Relaxed surfaces of OsSc5Zn4 (R-3m)

Miller indices refer to the conventional cell with roughly a = 4.7 Å, c = 28.6 Å. A slab's termination, or an adsorbate's site, needn't be the most stable one. Unless it was free, the lattice is the bulk crystal's, which may come from another functional.

A (10-14) slab (3 Os, 15 Sc and 12 Zn atoms), relaxed in r2SCAN:
30
Lattice="4.6634 0 0 0 10.9557 0 0 0 24.7774" pbc="T T F"
Sc 0 8.915 7.535
Zn 0 4.12 7.811
Sc 2.332 5.839 8.094
Zn 2.332 10.782 8.22
Sc 0 1.411 8.831
Os 0 6.952 9.077
Zn 2.332 3.046 9.224
Sc 2.332 8.417 9.701
Zn 0 9.891 10.181
Sc 0 4.563 10.31
Sc 2.332 0.481 10.982
Zn 2.332 5.991 10.992
Zn 0 2.02 11.637
Sc 0 7.523 11.776
Sc 2.332 3.493 12.389
Os 2.332 8.971 12.389
Sc 0 10.418 13.002
Zn 0 4.965 13.141
Zn 2.332 0.995 13.785
Sc 2.332 6.505 13.795
Sc 0 2.423 14.468
Zn 0 8.05 14.596
Sc 2.332 9.524 15.076
Zn 2.332 3.94 15.553
Os 0 0.034 15.7
Sc 0 5.574 15.947
Zn 2.332 7.16 16.557
Sc 2.332 1.147 16.684
Zn 0 2.866 16.967
Sc 0 9.026 17.242

A (0001) slab (4 Os, 20 Sc and 16 Zn atoms), relaxed in r2SCAN with the first 22 atoms held:
40
Lattice="4.6634 0 0 0 8.0773 0 0 0 33.9821" pbc="T T F"
Sc 2.332 1.346 12.247
Sc 0 5.385 12.247
Os 0 0 13.137
Os 2.332 4.039 13.137
Sc 0 2.692 14.027
Sc 2.332 6.731 14.027
Zn 2.332 1.346 15.015
Zn 0 5.385 15.015
Sc 0 0 15.889
Sc 2.332 4.039 15.889
Zn 0 2.692 16.991
Zn 2.332 6.731 16.991
Sc 2.332 1.346 17.908
Sc 0 5.385 17.908
Zn 0 0 18.824
Zn 2.332 4.039 18.824
Sc 0 2.692 19.926
Sc 2.332 6.731 19.926
Zn 2.332 1.346 20.8
Zn 0 5.385 20.8
Sc 0 0 21.788
Sc 2.332 4.039 21.788
Zn 0 8.076 7.813
Sc 2.332 6.506 8.362
Sc 0 2.8 8.47
Zn 2.332 1.198 8.989
Zn 0 5.46 9.353
Sc 0 0.081 10.42
Sc 2.332 3.961 10.382
Zn 2.332 6.7 11.2
Zn 0 2.716 11.326
Os 0 2.7 22.737
Os 2.332 6.716 22.698
Sc 2.332 1.302 23.512
Sc 0 5.423 23.555
Zn 2.332 3.971 24.532
Zn 0 0.067 24.741
Sc 0 2.814 25.417
Sc 2.332 6.615 25.365
Zn 2.332 1.304 26.139

A (11-20) slab (5 Os, 25 Sc and 20 Zn atoms), relaxed in r2SCAN:
50
Lattice="8.0773 0 0 2.6924 9.541 0 0 0 24.2268" pbc="T T F"
Sc 7.99 2.642 7.344
Sc 2.78 6.899 7.344
Sc 5.385 4.771 7.437
Sc 2.576 0.819 7.452
Zn 5.272 1.952 7.539
Zn 2.667 3.812 7.498
Zn 8.102 5.729 7.498
Zn 5.498 7.589 7.539
Sc 8.193 8.722 7.452
Os 0 0 7.778
Os 4.039 0 9.701
Zn 1.307 1.911 9.737
Zn 6.721 3.835 9.712
Sc 1.346 4.771 9.728
Zn 4.049 5.706 9.712
Zn 9.463 7.63 9.737
Sc 6.715 0.903 9.843
Sc 3.991 2.767 9.807
Sc 6.779 6.774 9.807
Sc 4.054 8.638 9.843
Os 0 0 12.113
Sc 2.685 0.901 12.113
Zn 5.361 1.887 12.113
Sc 8.071 2.782 12.113
Zn 2.64 3.852 12.113
Sc 5.385 4.771 12.113
Zn 8.13 5.689 12.113
Sc 2.699 6.759 12.113
Zn 5.409 7.654 12.113
Sc 8.085 8.64 12.113
Sc 6.715 0.903 14.384
Sc 3.991 2.767 14.42
Sc 6.779 6.774 14.42
Sc 4.054 8.638 14.384
Os 4.039 0 14.525
Zn 1.307 1.911 14.489
Zn 6.721 3.835 14.515
Sc 1.346 4.771 14.499
Zn 4.049 5.706 14.515
Zn 9.463 7.63 14.489
Os 0 0 16.449
Zn 5.272 1.952 16.688
Zn 2.667 3.812 16.729
Zn 8.102 5.729 16.729
Zn 5.498 7.589 16.688
Sc 2.576 0.819 16.774
Sc 5.385 4.771 16.79
Sc 8.193 8.722 16.774
Sc 7.99 2.642 16.883
Sc 2.78 6.899 16.883

A (10-11) slab (3 Os, 15 Sc and 12 Zn atoms), relaxed in r2SCAN with the first 12 atoms held:
30
Lattice="4.6634 0 0 -2.3317 9.6356 0 0 0 26.5103" pbc="T T F"
Sc 2.332 1.069 11.062
Zn 0 7.964 11.449
Sc 0 5.1 11.853
Zn 0 2.236 12.257
Sc 2.332 9.131 12.644
Zn 2.332 6.196 13.058
Sc 2.332 3.289 13.468
Os 2.332 0.564 13.853
Sc 0 7.475 14.237
Zn 0 4.568 14.647
Sc 0 1.633 15.061
Zn 2.332 8.528 15.448
Zn 2.332 7.367 7.753
Sc 2.332 4.55 7.944
Zn 2.332 1.736 8.385
Sc 0 8.655 8.696
Zn 0 5.754 8.91
Sc 0 2.725 9.395
Os 2.332 9.633 9.885
Sc 2.332 6.927 10.301
Zn 2.332 3.97 10.687
Sc 2.332 5.722 15.895
Zn 2.332 2.793 16.301
Sc 0 9.63 16.587
Zn 0 6.695 17.253
Sc 0 3.796 17.568
Os 0 1.117 17.676
Sc 2.332 8.224 18.318
Zn 2.332 5.11 18.546
Sc 2.332 1.822 18.974

A (1 0 -1 10) slab (5 Os, 25 Sc and 20 Zn atoms), relaxed in r2SCAN:
50
Lattice="4.6634 0 0 0 16.5003 0 0 0 24.421" pbc="T T F"
Sc 0 1.852 7.412
Sc 0 4.936 7.518
Sc 0 11.579 7.514
Sc 0 14.929 7.475
Zn 2.332 0.131 7.613
Zn 2.332 6.576 7.626
Sc 0 8.192 7.634
Zn 2.332 9.935 7.649
Zn 2.332 13.189 7.623
Os 2.332 3.355 7.82
Zn 0 0.036 9.799
Sc 2.332 1.757 9.838
Zn 0 3.38 9.843
Os 0 6.633 9.83
Zn 0 9.923 9.84
Zn 0 13.242 9.78
Sc 2.332 5.005 9.857
Sc 2.332 14.89 9.857
Sc 2.332 8.232 9.95
Sc 2.332 11.524 9.989
Zn 2.332 0.03 12.187
Sc 0 1.685 12.21
Zn 2.332 3.34 12.234
Sc 0 5.048 12.154
Zn 2.332 6.643 12.204
Sc 0 8.328 12.16
Os 2.332 9.936 12.21
Zn 2.332 13.229 12.217
Sc 0 11.544 12.261
Sc 0 14.823 12.266
Sc 2.332 8.347 14.432
Sc 2.332 11.64 14.471
Sc 2.332 1.614 14.583
Zn 0 3.335 14.622
Sc 2.332 4.981 14.564
Zn 0 6.629 14.641
Zn 0 9.948 14.581
Os 0 13.239 14.591
Sc 2.332 14.866 14.564
Zn 0 16.492 14.578
Os 2.332 0.016 16.601
Zn 2.332 3.24 16.808
Zn 2.332 6.682 16.798
Zn 2.332 9.936 16.772
Sc 0 11.679 16.787
Zn 2.332 13.295 16.795
Sc 0 4.942 16.946
Sc 0 8.292 16.906
Sc 0 14.935 16.903
Sc 0 1.519 17.009

A (10-17) slab (4 Os, 20 Sc and 16 Zn atoms), relaxed in r2SCAN with the first 15 atoms held:
40
Lattice="4.6634 0 0 -2.3317 13.4102 0 0 0 26.0498" pbc="T T F"
Os 0 4.896 10.919
Sc 2.332 6.475 11.252
Zn 0 8.125 11.515
Sc 2.332 9.692 11.859
Zn 0 11.422 12.042
Sc 2.332 13.02 12.356
Zn 2.332 1.208 12.669
Sc 0 2.938 12.853
Zn 2.332 4.506 13.197
Sc 0 6.155 13.46
Os 2.332 7.734 13.793
Sc 0 9.313 14.125
Zn 2.332 10.963 14.388
Sc 0 12.53 14.732
Zn 0 0.85 14.916
Sc -0.002 0.669 7.644
Zn -0.001 12.444 7.745
Os 2.331 2.018 8.309
Sc 0 3.646 8.298
Zn 2.332 5.22 8.696
Sc 0 6.815 9.021
Zn 2.332 8.554 9.284
Sc 0 10.173 9.519
Zn 2.332 11.767 9.469
Sc 2.332 0.103 10.067
Zn 0 1.719 10.295
Sc 2.332 3.297 10.618
Sc 2.331 2.44 15.258
Zn -0.001 4.062 15.614
Sc 2.331 5.788 15.694
Zn 0 7.373 16.143
Sc 2.332 8.994 16.3
Os 0 10.546 16.521
Sc 2.332 11.954 17.142
Zn 2.331 0.309 17.185
Sc -0.001 2.025 17.565
Zn 2.331 3.803 17.754
Sc -0.001 5.42 18.121
Zn 2.33 7.045 18.281
Sc 0 9.009 18.499

A (11-23) slab (10 Os, 50 Sc and 40 Zn atoms), relaxed in r2SCAN:
100
Lattice="9.9137 0 0 2.1937 16.0049 0 0 0 26.2252" pbc="T T F"
Sc 6.085 13.922 7.677
Zn 5.494 4.078 7.807
Sc 6.49 0.15 7.894
Sc 7.457 8.394 7.877
Zn 6.959 11.254 7.915
Zn 8.698 13.377 8.242
Zn 7.607 5.635 8.292
Sc 9.678 10.68 8.359
Sc 8.306 2.845 8.454
Sc 11.438 13.533 8.736
Sc 10.365 5.451 8.763
Os 8.789 0.177 8.927
Os 9.855 8.085 8.899
Zn 1.096 2.606 9.147
Sc 2.569 7.939 9.062
Sc 3.743 15.809 9.186
Zn 2.368 10.78 9.253
Zn 3.433 5.02 9.398
Zn 4.28 12.855 9.444
Sc 3.924 2.206 9.501
Zn 5.471 7.189 9.579
Sc 5.035 10.097 9.659
Zn 6.633 15.494 9.846
Sc 6.178 4.491 10.311
Sc 7.184 12.559 10.336
Zn 6.591 1.651 10.395
Zn 7.836 9.83 10.352
Sc 8.271 6.993 10.679
Sc 9.357 14.932 10.724
Os 8.873 4.216 10.781
Os 9.936 12.181 10.764
Sc 9.306 1.448 11.123
Sc 10.447 9.455 11.137
Zn 1.088 6.71 11.253
Zn 2.136 14.683 11.257
Sc 1.627 3.967 11.466
Zn 2.274 1.187 11.646
Sc 2.654 11.985 11.633
Zn 3.312 9.176 11.736
Sc 3.877 6.375 11.869
Sc 4.945 14.33 11.924
Zn 4.303 3.409 12.117
Zn 5.395 11.432 12.256
Sc 6.157 8.689 12.416
Sc 5.012 0.666 12.494
Zn 6.619 5.904 12.693
Zn 7.652 13.862 12.762
Sc 7.244 3.08 12.897
Sc 8.32 11.081 12.919
Os 7.72 0.301 13.113
Os 8.817 8.303 13.113
Sc 9.314 5.526 13.306
Sc 10.389 13.526 13.328
Zn 9.982 2.745 13.463
Zn 11.015 10.703 13.532
Sc 2.708 15.94 13.732
Sc 1.563 7.917 13.81
Zn 2.325 5.174 13.969
Zn 3.417 13.198 14.108
Sc 2.775 2.276 14.301
Sc 3.843 10.231 14.357
Zn 4.408 7.43 14.49
Sc 5.066 4.622 14.593
Zn 5.446 15.419 14.579
Sc 6.093 12.639 14.76
Zn 5.584 1.923 14.968
Zn 6.632 9.896 14.972
Sc 7.187 7.152 15.088
Sc 8.328 15.158 15.102
Os 8.761 12.39 15.445
Sc 8.277 1.674 15.501
Os 7.698 4.425 15.461
Sc 9.363 9.613 15.546
Zn 11.042 14.955 15.83
Sc 10.45 4.048 15.889
Zn 9.797 6.776 15.873
Sc 11.456 12.115 15.914
Zn 1.087 1.112 16.379
Sc 2.685 6.509 16.567
Zn 2.249 9.417 16.646
Sc 3.796 14.4 16.724
Zn 3.44 3.751 16.782
Zn 4.287 11.586 16.827
Sc 3.977 0.797 17.039
Zn 5.352 5.826 16.973
Zn 6.623 14.001 17.078
Sc 5.151 8.667 17.163
Os 6.651 0.425 17.299
Os 7.779 8.521 17.326
Sc 6.196 3.074 17.489
Sc 7.269 11.155 17.462
Sc 9.328 13.762 17.771
Sc 7.955 5.926 17.866
Zn 10.026 10.971 17.934
Zn 8.936 3.229 17.983
Sc 8.95 0.452 18.331
Zn 0.761 5.352 18.311
Sc 10.176 8.212 18.349
Zn 2.226 12.528 18.418
Sc 1.635 2.684 18.548
